Relaxed surfaces of GaCu12 (R-3)

Miller indices refer to the conventional cell with roughly a = 9.2 Å, c = 6.2 Å. A slab's termination, or an adsorbate's site, needn't be the most stable one. Unless it was free, the lattice is the bulk crystal's, which may come from another functional.

A (13-41) slab (60 Cu and 5 Ga atoms), relaxed in r2SCAN:
65
Lattice="6.7346 0 0 2.3934 10.8332 0 0 0 22.471" pbc="T T F"
Ga 6.73 0.005 6.944
Cu 4.332 0.838 7.122
Cu 1.924 1.666 7.113
Cu 6.248 2.501 7.12
Cu 3.842 3.328 7.108
Cu 1.427 4.167 7.111
Cu 5.763 4.998 7.116
Cu 3.358 5.847 7.101
Cu 7.683 6.667 7.121
Cu 5.282 7.504 7.127
Cu 2.873 8.335 7.116
Cu 7.2 9.169 7.124
Cu 4.797 10.006 7.121
Cu 1.435 0.283 9.177
Cu 5.772 1.111 9.19
Cu 3.365 1.925 9.166
Cu 0.946 2.764 9.177
Cu 5.299 3.602 9.164
Ga 2.876 4.445 9.162
Cu 7.189 5.283 9.164
Cu 4.807 6.118 9.156
Cu 2.387 6.965 9.163
Cu 6.73 7.78 9.151
Cu 4.307 8.613 9.157
Cu 8.653 9.459 9.177
Cu 6.238 10.288 9.16
Cu 2.883 0.566 11.244
Cu 0.487 1.385 11.239
Cu 4.796 2.22 11.236
Cu 2.404 3.053 11.241
Cu 6.724 3.896 11.23
Cu 4.332 4.729 11.235
Cu 1.906 5.564 11.232
Cu 6.245 6.383 11.227
Cu 3.832 7.22 11.23
Cu 8.176 8.056 11.232
Ga 5.761 8.891 11.235
Cu 3.345 9.726 11.239
Cu 7.689 10.563 11.241
Cu 4.321 0.832 13.315
Cu 1.939 1.666 13.307
Ga 6.252 2.504 13.309
Cu 3.829 3.347 13.307
Cu 1.447 4.185 13.294
Cu 5.763 5.024 13.305
Cu 3.356 5.839 13.28
Cu 7.693 6.666 13.294
Cu 5.284 7.495 13.311
Cu 2.868 8.324 13.294
Cu 7.215 9.17 13.314
Cu 4.791 10.002 13.32
Cu 2.4 10.817 13.308
Cu 1.445 0.282 15.35
Cu 4.796 6.112 15.349
Cu 4.322 8.614 15.347
Cu 6.24 10.278 15.344
Cu 5.77 1.103 15.37
Cu 3.365 1.951 15.355
Cu 0.966 2.782 15.36
Cu 5.286 3.621 15.363
Cu 2.88 4.448 15.351
Cu 7.204 5.283 15.358
Cu 6.725 7.777 15.35
Cu 8.649 9.448 15.355
Ga 2.398 6.944 15.527

A (13-41) slab with H added as an adsorbate (60 Cu, 5 Ga and 1 H atoms), relaxed in r2SCAN with the first 39 atoms held:
66
Lattice="6.7346 0 0 2.3934 10.8332 0 0 0 22.471" pbc="T T F"
Ga 6.73 0.005 5.694
Cu 4.332 0.838 5.872
Cu 1.924 1.666 5.863
Cu 6.248 2.501 5.87
Cu 3.842 3.328 5.858
Cu 1.427 4.167 5.861
Cu 5.763 4.998 5.866
Cu 3.358 5.847 5.851
Cu 7.683 6.667 5.871
Cu 5.282 7.504 5.877
Cu 2.873 8.335 5.866
Cu 7.2 9.169 5.874
Cu 4.797 10.006 5.871
Cu 1.435 0.283 7.927
Cu 5.772 1.111 7.94
Cu 3.365 1.925 7.916
Cu 0.946 2.764 7.927
Cu 5.299 3.602 7.914
Ga 2.876 4.445 7.912
Cu 7.189 5.283 7.914
Cu 4.807 6.118 7.906
Cu 2.387 6.965 7.913
Cu 6.73 7.78 7.901
Cu 4.307 8.613 7.907
Cu 8.653 9.459 7.927
Cu 6.238 10.288 7.91
Cu 2.883 0.566 9.994
Cu 0.487 1.385 9.989
Cu 4.796 2.22 9.986
Cu 2.404 3.053 9.991
Cu 6.724 3.896 9.98
Cu 4.332 4.729 9.985
Cu 1.906 5.564 9.982
Cu 6.245 6.383 9.977
Cu 3.832 7.22 9.98
Cu 8.176 8.056 9.982
Ga 5.761 8.891 9.985
Cu 3.345 9.726 9.989
Cu 7.689 10.563 9.991
Cu 5.761 5.025 12.025
Cu 3.373 5.838 12.042
Cu 2.865 8.324 12.035
Cu 4.322 0.826 12.057
Cu 1.942 1.666 12.051
Ga 6.246 2.517 12.073
Cu 3.838 3.349 12.069
Cu 1.436 4.19 12.054
Cu 7.689 6.655 12.059
Cu 5.283 7.483 12.076
Cu 7.215 9.168 12.059
Cu 4.791 9.999 12.067
Cu 2.402 10.822 12.053
Cu 1.45 0.271 14.097
Cu 5.767 1.099 14.114
Cu 3.37 1.943 14.1
Cu 0.982 2.752 14.109
Cu 2.852 4.44 14.088
Cu 6.732 7.802 14.097
Cu 4.316 8.606 14.093
Cu 8.65 9.451 14.097
Cu 6.236 10.278 14.092
Cu 5.285 3.623 14.159
Cu 7.194 5.283 14.165
Cu 4.798 6.105 14.152
Ga 2.395 6.943 14.268
H 5.76 5.002 15.078

A (13-41) slab with H added as an adsorbate (60 Cu, 5 Ga and 1 H atoms), relaxed in r2SCAN with the first 39 atoms held:
66
Lattice="6.7346 0 0 2.3934 10.8332 0 0 0 22.471" pbc="T T F"
Ga 6.73 0.005 5.694
Cu 4.332 0.838 5.872
Cu 1.924 1.666 5.863
Cu 6.248 2.501 5.87
Cu 3.842 3.328 5.858
Cu 1.427 4.167 5.861
Cu 5.763 4.998 5.866
Cu 3.358 5.847 5.851
Cu 7.683 6.667 5.871
Cu 5.282 7.504 5.877
Cu 2.873 8.335 5.866
Cu 7.2 9.169 5.874
Cu 4.797 10.006 5.871
Cu 1.435 0.283 7.927
Cu 5.772 1.111 7.94
Cu 3.365 1.925 7.916
Cu 0.946 2.764 7.927
Cu 5.299 3.602 7.914
Ga 2.876 4.445 7.912
Cu 7.189 5.283 7.914
Cu 4.807 6.118 7.906
Cu 2.387 6.965 7.913
Cu 6.73 7.78 7.901
Cu 4.307 8.613 7.907
Cu 8.653 9.459 7.927
Cu 6.238 10.288 7.91
Cu 2.883 0.566 9.994
Cu 0.487 1.385 9.989
Cu 4.796 2.22 9.986
Cu 2.404 3.053 9.991
Cu 6.724 3.896 9.98
Cu 4.332 4.729 9.985
Cu 1.906 5.564 9.982
Cu 6.245 6.383 9.977
Cu 3.832 7.22 9.98
Cu 8.176 8.056 9.982
Ga 5.761 8.891 9.985
Cu 3.345 9.726 9.989
Cu 7.689 10.563 9.991
Cu 1.453 4.181 12.035
Cu 3.36 5.836 12.026
Cu 2.867 8.317 12.042
Cu 4.319 0.825 12.056
Cu 1.928 1.68 12.078
Ga 6.257 2.506 12.051
Cu 3.854 3.343 12.079
Cu 5.766 5.022 12.051
Cu 7.69 6.641 12.07
Cu 5.287 7.494 12.057
Cu 7.219 9.164 12.06
Cu 4.793 10 12.067
Cu 2.404 10.813 12.053
Cu 1.448 0.276 14.098
Cu 5.761 1.073 14.1
Cu 3.368 1.941 14.102
Cu 2.91 4.449 14.083
Cu 4.785 6.133 14.087
Cu 6.719 7.774 14.101
Cu 4.314 8.615 14.095
Cu 8.647 9.44 14.102
Cu 6.236 10.266 14.092
Cu 0.975 2.776 14.159
Cu 5.296 3.616 14.161
Cu 7.209 5.277 14.169
Ga 2.385 6.945 14.279
H 6.742 3.876 15.068

A (13-41) slab with H added as an adsorbate (60 Cu, 5 Ga and 1 H atoms), relaxed in r2SCAN with the first 39 atoms held:
66
Lattice="6.7346 0 0 2.3934 10.8332 0 0 0 22.471" pbc="T T F"
Ga 6.73 0.005 5.694
Cu 4.332 0.838 5.872
Cu 1.924 1.666 5.863
Cu 6.248 2.501 5.87
Cu 3.842 3.328 5.858
Cu 1.427 4.167 5.861
Cu 5.763 4.998 5.866
Cu 3.358 5.847 5.851
Cu 7.683 6.667 5.871
Cu 5.282 7.504 5.877
Cu 2.873 8.335 5.866
Cu 7.2 9.169 5.874
Cu 4.797 10.006 5.871
Cu 1.435 0.283 7.927
Cu 5.772 1.111 7.94
Cu 3.365 1.925 7.916
Cu 0.946 2.764 7.927
Cu 5.299 3.602 7.914
Ga 2.876 4.445 7.912
Cu 7.189 5.283 7.914
Cu 4.807 6.118 7.906
Cu 2.387 6.965 7.913
Cu 6.73 7.78 7.901
Cu 4.307 8.613 7.907
Cu 8.653 9.459 7.927
Cu 6.238 10.288 7.91
Cu 2.883 0.566 9.994
Cu 0.487 1.385 9.989
Cu 4.796 2.22 9.986
Cu 2.404 3.053 9.991
Cu 6.724 3.896 9.98
Cu 4.332 4.729 9.985
Cu 1.906 5.564 9.982
Cu 6.245 6.383 9.977
Cu 3.832 7.22 9.98
Cu 8.176 8.056 9.982
Ga 5.761 8.891 9.985
Cu 3.345 9.726 9.989
Cu 7.689 10.563 9.991
Ga 6.252 2.501 12.028
Cu 3.358 5.838 12.024
Cu 7.695 6.663 12.039
Cu 2.871 8.322 12.042
Cu 4.333 0.836 12.08
Cu 1.93 1.671 12.072
Cu 3.844 3.343 12.071
Cu 1.442 4.17 12.06
Cu 5.764 5.006 12.074
Cu 5.288 7.491 12.057
Cu 7.217 9.166 12.059
Cu 4.793 10.002 12.063
Cu 2.395 10.829 12.075
Cu 1.464 0.252 14.099
Cu 3.337 1.945 14.1
Cu 2.884 4.448 14.092
Cu 7.219 5.309 14.106
Cu 4.795 6.108 14.094
Cu 6.723 7.779 14.101
Cu 4.325 8.605 14.093
Cu 8.646 9.446 14.1
Cu 6.247 10.273 14.09
Cu 5.773 1.11 14.171
Cu 0.956 2.78 14.164
Cu 5.295 3.615 14.166
Ga 2.402 6.953 14.282
H 6.251 2.498 15.088

A (13-41) slab with S added as an adsorbate (60 Cu, 5 Ga and 1 S atoms), relaxed in r2SCAN with the first 39 atoms held:
66
Lattice="6.7346 0 0 2.3934 10.8332 0 0 0 22.471" pbc="T T F"
Ga 6.73 0.005 5.694
Cu 4.332 0.838 5.872
Cu 1.924 1.666 5.863
Cu 6.248 2.501 5.87
Cu 3.842 3.328 5.858
Cu 1.427 4.167 5.861
Cu 5.763 4.998 5.866
Cu 3.358 5.847 5.851
Cu 7.683 6.667 5.871
Cu 5.282 7.504 5.877
Cu 2.873 8.335 5.866
Cu 7.2 9.169 5.874
Cu 4.797 10.006 5.871
Cu 1.435 0.283 7.927
Cu 5.772 1.111 7.94
Cu 3.365 1.925 7.916
Cu 0.946 2.764 7.927
Cu 5.299 3.602 7.914
Ga 2.876 4.445 7.912
Cu 7.189 5.283 7.914
Cu 4.807 6.118 7.906
Cu 2.387 6.965 7.913
Cu 6.73 7.78 7.901
Cu 4.307 8.613 7.907
Cu 8.653 9.459 7.927
Cu 6.238 10.288 7.91
Cu 2.883 0.566 9.994
Cu 0.487 1.385 9.989
Cu 4.796 2.22 9.986
Cu 2.404 3.053 9.991
Cu 6.724 3.896 9.98
Cu 4.332 4.729 9.985
Cu 1.906 5.564 9.982
Cu 6.245 6.383 9.977
Cu 3.832 7.22 9.98
Cu 8.176 8.056 9.982
Ga 5.761 8.891 9.985
Cu 3.345 9.726 9.989
Cu 7.689 10.563 9.991
Cu 1.438 4.178 12.044
Cu 3.361 5.828 12.037
Cu 2.873 8.329 12.027
Cu 7.222 9.169 12.047
Cu 4.33 0.83 12.055
Cu 1.925 1.678 12.071
Ga 6.254 2.517 12.064
Cu 3.842 3.346 12.09
Cu 5.771 5.017 12.063
Cu 7.694 6.644 12.074
Cu 5.29 7.485 12.058
Cu 4.802 10.001 12.056
Cu 2.404 10.826 12.057
Cu 1.46 0.235 14.09
Cu 5.769 1.069 14.113
Cu 3.367 1.903 14.087
Cu 2.862 4.457 14.092
Cu 4.775 6.134 14.096
Cu 6.718 7.811 14.089
Cu 4.328 8.615 14.087
Cu 8.652 9.448 14.094
Cu 6.247 10.267 14.087
Cu 1.017 2.702 14.167
Cu 5.208 3.604 14.178
Cu 7.218 5.369 14.195
Ga 2.408 6.986 14.249
S 6.74 3.859 15.748

A (13-41) slab with S added as an adsorbate (60 Cu, 5 Ga and 1 S atoms), relaxed in r2SCAN with the first 39 atoms held:
66
Lattice="6.7346 0 0 2.3934 10.8332 0 0 0 22.471" pbc="T T F"
Ga 6.73 0.005 5.694
Cu 4.332 0.838 5.872
Cu 1.924 1.666 5.863
Cu 6.248 2.501 5.87
Cu 3.842 3.328 5.858
Cu 1.427 4.167 5.861
Cu 5.763 4.998 5.866
Cu 3.358 5.847 5.851
Cu 7.683 6.667 5.871
Cu 5.282 7.504 5.877
Cu 2.873 8.335 5.866
Cu 7.2 9.169 5.874
Cu 4.797 10.006 5.871
Cu 1.435 0.283 7.927
Cu 5.772 1.111 7.94
Cu 3.365 1.925 7.916
Cu 0.946 2.764 7.927
Cu 5.299 3.602 7.914
Ga 2.876 4.445 7.912
Cu 7.189 5.283 7.914
Cu 4.807 6.118 7.906
Cu 2.387 6.965 7.913
Cu 6.73 7.78 7.901
Cu 4.307 8.613 7.907
Cu 8.653 9.459 7.927
Cu 6.238 10.288 7.91
Cu 2.883 0.566 9.994
Cu 0.487 1.385 9.989
Cu 4.796 2.22 9.986
Cu 2.404 3.053 9.991
Cu 6.724 3.896 9.98
Cu 4.332 4.729 9.985
Cu 1.906 5.564 9.982
Cu 6.245 6.383 9.977
Cu 3.832 7.22 9.98
Cu 8.176 8.056 9.982
Ga 5.761 8.891 9.985
Cu 3.345 9.726 9.989
Cu 7.689 10.563 9.991
Cu 7.695 6.666 12.025
Cu 2.874 8.324 12.032
Cu 2.396 10.824 12.049
Cu 4.321 0.831 12.071
Cu 1.956 1.652 12.057
Ga 6.259 2.518 12.08
Cu 3.836 3.34 12.082
Cu 1.473 4.181 12.054
Cu 5.763 5.008 12.063
Cu 3.353 5.827 12.05
Cu 5.285 7.479 12.058
Cu 7.222 9.162 12.053
Cu 4.796 9.99 12.061
Cu 1.438 0.231 14.083
Cu 5.793 1.064 14.122
Cu 0.992 2.761 14.098
Cu 7.224 5.304 14.078
Cu 4.817 6.134 14.101
Cu 6.725 7.769 14.09
Cu 4.319 8.593 14.097
Cu 8.646 9.434 14.09
Cu 6.236 10.231 14.079
Cu 3.352 1.852 14.163
Cu 5.365 3.628 14.188
Cu 2.87 4.495 14.187
Ga 2.393 6.973 14.269
S 3.858 3.272 15.765

A (0001) slab (60 Cu and 5 Ga atoms), relaxed in r2SCAN:
65
Lattice="9.1734 0 0 4.5867 7.9444 0 0 0 22.4826" pbc="T T F"
Ga 0 0 6.938
Cu 2.469 0.614 7.123
Cu 4.934 1.222 7.134
Cu 7.407 1.831 7.123
Cu 9.88 2.439 7.119
Cu 3.178 3.06 7.134
Cu 5.648 3.662 7.134
Cu 8.105 4.274 7.117
Cu 10.593 4.882 7.117
Cu 3.884 5.499 7.123
Cu 6.346 6.113 7.119
Cu 8.822 6.733 7.117
Cu 11.295 7.336 7.119
Cu 7.772 0.405 9.191
Cu 1.052 1.011 9.191
Cu 3.517 1.622 9.16
Cu 6.01 2.234 9.16
Cu 8.462 2.836 9.174
Cu 10.939 3.443 9.165
Cu 4.233 4.088 9.16
Cu 6.685 4.694 9.165
Ga 9.173 5.296 9.177
Cu 11.659 5.91 9.174
Cu 4.937 6.528 9.191
Cu 7.399 7.142 9.174
Cu 9.896 7.752 9.165
Cu 3.875 0.199 11.238
Cu 6.352 0.807 11.244
Cu 8.818 1.437 11.241
Cu 2.109 2.04 11.244
Ga 4.587 2.648 11.241
Cu 7.064 3.256 11.238
Cu 9.529 3.86 11.242
Cu 2.822 4.49 11.238
Cu 5.299 5.098 11.244
Cu 7.752 5.707 11.242
Cu 10.24 6.322 11.242
Cu 12.694 6.918 11.241
Cu 6.009 7.534 11.241
Ga 0 0 13.306
Cu 2.488 0.602 13.317
Cu 4.94 1.208 13.323
Cu 7.408 1.853 13.317
Cu 9.885 2.46 13.308
Cu 3.163 3.062 13.323
Cu 5.657 3.674 13.323
Cu 8.122 4.285 13.292
Cu 10.575 4.891 13.292
Cu 3.864 5.489 13.317
Cu 6.361 6.098 13.308
Cu 8.823 6.713 13.292
Cu 11.274 7.331 13.308
Cu 3.526 1.635 15.349
Cu 5.995 2.236 15.349
Cu 4.239 4.074 15.349
Cu 7.754 0.414 15.365
Cu 1.068 1.022 15.365
Cu 8.467 2.857 15.363
Cu 10.94 3.466 15.359
Cu 6.705 4.682 15.359
Cu 11.639 5.904 15.363
Cu 4.938 6.508 15.365
Cu 7.414 7.127 15.363
Cu 9.876 7.741 15.359
Ga 9.173 5.296 15.544

A (0001) slab with H added as an adsorbate (60 Cu, 5 Ga and 1 H atoms), relaxed in r2SCAN with the first 39 atoms held:
66
Lattice="9.1734 0 0 4.5867 7.9444 0 0 0 22.4826" pbc="T T F"
Ga 0 0 5.688
Cu 2.469 0.614 5.873
Cu 4.934 1.222 5.884
Cu 7.407 1.831 5.873
Cu 9.88 2.439 5.869
Cu 3.178 3.06 5.884
Cu 5.648 3.662 5.884
Cu 8.105 4.274 5.867
Cu 10.593 4.882 5.867
Cu 3.884 5.499 5.873
Cu 6.346 6.113 5.869
Cu 8.822 6.733 5.867
Cu 11.295 7.336 5.869
Cu 7.772 0.405 7.941
Cu 1.052 1.011 7.941
Cu 3.517 1.622 7.91
Cu 6.01 2.234 7.91
Cu 8.462 2.836 7.924
Cu 10.939 3.443 7.915
Cu 4.233 4.088 7.91
Cu 6.685 4.694 7.915
Ga 9.173 5.296 7.927
Cu 11.659 5.91 7.924
Cu 4.937 6.528 7.941
Cu 7.399 7.142 7.924
Cu 9.896 7.752 7.915
Cu 3.875 0.199 9.988
Cu 6.352 0.807 9.994
Cu 8.818 1.437 9.991
Cu 2.109 2.04 9.994
Ga 4.587 2.648 9.991
Cu 7.064 3.256 9.988
Cu 9.529 3.86 9.992
Cu 2.822 4.49 9.988
Cu 5.299 5.098 9.994
Cu 7.752 5.707 9.992
Cu 10.24 6.322 9.992
Cu 12.694 6.918 9.991
Cu 6.009 7.534 9.991
Ga 0 0 12.028
Cu 8.121 4.286 12.037
Cu 10.574 4.89 12.037
Cu 8.824 6.712 12.037
Cu 2.471 0.604 12.09
Cu 4.935 1.209 12.067
Cu 7.415 1.838 12.09
Cu 9.884 2.445 12.08
Cu 3.166 3.066 12.067
Cu 5.659 3.67 12.067
Cu 3.875 5.503 12.09
Cu 6.349 6.106 12.08
Cu 11.287 7.337 12.08
Cu 3.526 1.639 14.096
Cu 5.991 2.234 14.096
Cu 8.459 2.882 14.116
Cu 10.94 3.459 14.106
Cu 4.243 4.072 14.096
Cu 6.699 4.685 14.106
Cu 11.622 5.884 14.116
Cu 7.44 7.122 14.116
Cu 9.882 7.745 14.106
Cu 7.763 0.41 14.18
Cu 1.06 1.016 14.18
Cu 4.937 6.518 14.18
Ga 9.173 5.296 14.308
H 0 0 15.097

A (0001) slab with H added as an adsorbate (60 Cu, 5 Ga and 1 H atoms), relaxed in r2SCAN with the first 39 atoms held:
66
Lattice="9.1734 0 0 4.5867 7.9444 0 0 0 22.4826" pbc="T T F"
Ga 0 0 5.688
Cu 2.469 0.614 5.873
Cu 4.934 1.222 5.884
Cu 7.407 1.831 5.873
Cu 9.88 2.439 5.869
Cu 3.178 3.06 5.884
Cu 5.648 3.662 5.884
Cu 8.105 4.274 5.867
Cu 10.593 4.882 5.867
Cu 3.884 5.499 5.873
Cu 6.346 6.113 5.869
Cu 8.822 6.733 5.867
Cu 11.295 7.336 5.869
Cu 7.772 0.405 7.941
Cu 1.052 1.011 7.941
Cu 3.517 1.622 7.91
Cu 6.01 2.234 7.91
Cu 8.462 2.836 7.924
Cu 10.939 3.443 7.915
Cu 4.233 4.088 7.91
Cu 6.685 4.694 7.915
Ga 9.173 5.296 7.927
Cu 11.659 5.91 7.924
Cu 4.937 6.528 7.941
Cu 7.399 7.142 7.924
Cu 9.896 7.752 7.915
Cu 3.875 0.199 9.988
Cu 6.352 0.807 9.994
Cu 8.818 1.437 9.991
Cu 2.109 2.04 9.994
Ga 4.587 2.648 9.991
Cu 7.064 3.256 9.988
Cu 9.529 3.86 9.992
Cu 2.822 4.49 9.988
Cu 5.299 5.098 9.994
Cu 7.752 5.707 9.992
Cu 10.24 6.322 9.992
Cu 12.694 6.918 9.991
Cu 6.009 7.534 9.991
Cu 3.167 3.066 12.04
Cu 8.12 4.285 12.036
Cu 8.828 6.71 12.04
Ga 0.001 -0.001 12.058
Cu 2.49 0.615 12.086
Cu 4.925 1.217 12.085
Cu 7.41 1.851 12.063
Cu 9.898 2.466 12.08
Cu 5.645 3.67 12.086
Cu 10.584 4.879 12.062
Cu 3.871 5.48 12.086
Cu 6.365 6.099 12.057
Cu 11.275 7.333 12.053
Cu 7.759 0.41 14.125
Cu 1.051 0.997 14.122
Cu 3.53 1.645 14.147
Cu 6.023 2.229 14.096
Cu 8.478 2.854 14.114
Cu 4.237 4.059 14.145
Cu 6.709 4.685 14.103
Cu 11.637 5.93 14.114
Cu 4.943 6.499 14.121
Cu 7.421 7.127 14.111
Cu 9.874 7.742 14.106
Cu 10.956 3.461 14.174
Ga 9.181 5.288 14.292
H 3.201 3.047 15.099

A (0001) slab with S added as an adsorbate (60 Cu, 5 Ga and 1 S atoms), relaxed in r2SCAN with the first 39 atoms held:
66
Lattice="9.1734 0 0 4.5867 7.9444 0 0 0 22.4826" pbc="T T F"
Ga 0 0 5.688
Cu 2.469 0.614 5.873
Cu 4.934 1.222 5.884
Cu 7.407 1.831 5.873
Cu 9.88 2.439 5.869
Cu 3.178 3.06 5.884
Cu 5.648 3.662 5.884
Cu 8.105 4.274 5.867
Cu 10.593 4.882 5.867
Cu 3.884 5.499 5.873
Cu 6.346 6.113 5.869
Cu 8.822 6.733 5.867
Cu 11.295 7.336 5.869
Cu 7.772 0.405 7.941
Cu 1.052 1.011 7.941
Cu 3.517 1.622 7.91
Cu 6.01 2.234 7.91
Cu 8.462 2.836 7.924
Cu 10.939 3.443 7.915
Cu 4.233 4.088 7.91
Cu 6.685 4.694 7.915
Ga 9.173 5.296 7.927
Cu 11.659 5.91 7.924
Cu 4.937 6.528 7.941
Cu 7.399 7.142 7.924
Cu 9.896 7.752 7.915
Cu 3.875 0.199 9.988
Cu 6.352 0.807 9.994
Cu 8.818 1.437 9.991
Cu 2.109 2.04 9.994
Ga 4.587 2.648 9.991
Cu 7.064 3.256 9.988
Cu 9.529 3.86 9.992
Cu 2.822 4.49 9.988
Cu 5.299 5.098 9.994
Cu 7.752 5.707 9.992
Cu 10.24 6.322 9.992
Cu 12.694 6.918 9.991
Cu 6.009 7.534 9.991
Cu 8.118 4.292 12.035
Cu 10.579 4.891 12.016
Cu 2.483 0.597 12.077
Cu 4.932 1.21 12.069
Cu 7.412 1.843 12.068
Cu 9.886 2.438 12.086
Cu 3.159 3.055 12.064
Cu 5.663 3.679 12.068
Cu 3.885 5.503 12.094
Cu 6.363 6.107 12.07
Cu 8.809 6.719 12.073
Cu 11.288 7.332 12.053
Ga 4.607 7.94 12.063
Cu 7.747 0.426 14.114
Cu 3.544 1.645 14.093
Cu 5.996 2.24 14.096
Cu 8.446 2.89 14.107
Cu 10.942 3.494 14.089
Cu 4.23 4.042 14.086
Cu 6.704 4.668 14.108
Cu 11.623 5.898 14.102
Cu 9.912 7.753 14.097
Cu 1.045 1.113 14.186
Cu 4.882 6.447 14.183
Cu 7.496 7.114 14.202
Ga 9.197 5.293 14.271
S 5.968 7.545 15.754

A (0001) slab with S added as an adsorbate (60 Cu, 5 Ga and 1 S atoms), relaxed in r2SCAN with the first 39 atoms held:
66
Lattice="9.1734 0 0 4.5867 7.9444 0 0 0 22.4826" pbc="T T F"
Ga 0 0 5.688
Cu 2.469 0.614 5.873
Cu 4.934 1.222 5.884
Cu 7.407 1.831 5.873
Cu 9.88 2.439 5.869
Cu 3.178 3.06 5.884
Cu 5.648 3.662 5.884
Cu 8.105 4.274 5.867
Cu 10.593 4.882 5.867
Cu 3.884 5.499 5.873
Cu 6.346 6.113 5.869
Cu 8.822 6.733 5.867
Cu 11.295 7.336 5.869
Cu 7.772 0.405 7.941
Cu 1.052 1.011 7.941
Cu 3.517 1.622 7.91
Cu 6.01 2.234 7.91
Cu 8.462 2.836 7.924
Cu 10.939 3.443 7.915
Cu 4.233 4.088 7.91
Cu 6.685 4.694 7.915
Ga 9.173 5.296 7.927
Cu 11.659 5.91 7.924
Cu 4.937 6.528 7.941
Cu 7.399 7.142 7.924
Cu 9.896 7.752 7.915
Cu 3.875 0.199 9.988
Cu 6.352 0.807 9.994
Cu 8.818 1.437 9.991
Cu 2.109 2.04 9.994
Ga 4.587 2.648 9.991
Cu 7.064 3.256 9.988
Cu 9.529 3.86 9.992
Cu 2.822 4.49 9.988
Cu 5.299 5.098 9.994
Cu 7.752 5.707 9.992
Cu 10.24 6.322 9.992
Cu 12.694 6.918 9.991
Cu 6.009 7.534 9.991
Cu 8.13 4.272 12.034
Cu 10.582 4.904 12.034
Cu 8.809 6.712 12.034
Ga 0 0 12.077
Cu 2.466 0.609 12.085
Cu 4.937 1.206 12.057
Cu 7.414 1.831 12.085
Cu 9.89 2.441 12.076
Cu 3.162 3.066 12.057
Cu 5.661 3.673 12.057
Cu 3.881 5.505 12.085
Cu 6.342 6.103 12.076
Cu 11.288 7.345 12.076
Cu 3.54 1.649 14.081
Cu 5.975 2.241 14.081
Cu 8.468 2.877 14.116
Cu 10.955 3.491 14.09
Cu 4.245 4.054 14.081
Cu 6.72 4.656 14.09
Cu 11.621 5.895 14.116
Cu 7.431 7.117 14.116
Cu 9.846 7.742 14.09
Cu 7.685 0.432 14.199
Cu 1.118 1.073 14.199
Cu 4.957 6.44 14.199
Ga 9.173 5.296 14.304
S 0 0 15.781

A (0001) slab with S added as an adsorbate (60 Cu, 5 Ga and 1 S atoms), relaxed in r2SCAN with the first 39 atoms held:
66
Lattice="9.1734 0 0 4.5867 7.9444 0 0 0 22.4826" pbc="T T F"
Ga 0 0 5.688
Cu 2.469 0.614 5.873
Cu 4.934 1.222 5.884
Cu 7.407 1.831 5.873
Cu 9.88 2.439 5.869
Cu 3.178 3.06 5.884
Cu 5.648 3.662 5.884
Cu 8.105 4.274 5.867
Cu 10.593 4.882 5.867
Cu 3.884 5.499 5.873
Cu 6.346 6.113 5.869
Cu 8.822 6.733 5.867
Cu 11.295 7.336 5.869
Cu 7.772 0.405 7.941
Cu 1.052 1.011 7.941
Cu 3.517 1.622 7.91
Cu 6.01 2.234 7.91
Cu 8.462 2.836 7.924
Cu 10.939 3.443 7.915
Cu 4.233 4.088 7.91
Cu 6.685 4.694 7.915
Ga 9.173 5.296 7.927
Cu 11.659 5.91 7.924
Cu 4.937 6.528 7.941
Cu 7.399 7.142 7.924
Cu 9.896 7.752 7.915
Cu 3.875 0.199 9.988
Cu 6.352 0.807 9.994
Cu 8.818 1.437 9.991
Cu 2.109 2.04 9.994
Ga 4.587 2.648 9.991
Cu 7.064 3.256 9.988
Cu 9.529 3.86 9.992
Cu 2.822 4.49 9.988
Cu 5.299 5.098 9.994
Cu 7.752 5.707 9.992
Cu 10.24 6.322 9.992
Cu 12.694 6.918 9.991
Cu 6.009 7.534 9.991
Cu 8.106 4.286 12.034
Cu 8.823 6.714 12.03
Cu 2.489 0.607 12.056
Cu 4.942 1.21 12.061
Cu 7.419 1.84 12.064
Cu 9.893 2.471 12.052
Cu 3.174 3.075 12.08
Cu 5.645 3.671 12.079
Cu 10.577 4.903 12.063
Cu 3.868 5.486 12.09
Cu 6.355 6.099 12.071
Cu 11.279 7.317 12.076
Ga 4.591 7.924 12.072
Cu 7.75 0.438 14.123
Cu 1.082 1.054 14.103
Cu 3.534 1.619 14.082
Cu 6.01 2.214 14.081
Cu 8.469 2.859 14.107
Cu 10.919 3.456 14.11
Cu 6.723 4.677 14.11
Cu 7.431 7.148 14.1
Cu 9.86 7.742 14.096
Cu 4.258 4.005 14.163
Cu 11.582 5.913 14.207
Cu 4.991 6.578 14.181
Ga 9.141 5.294 14.306
S 3.94 5.479 15.77
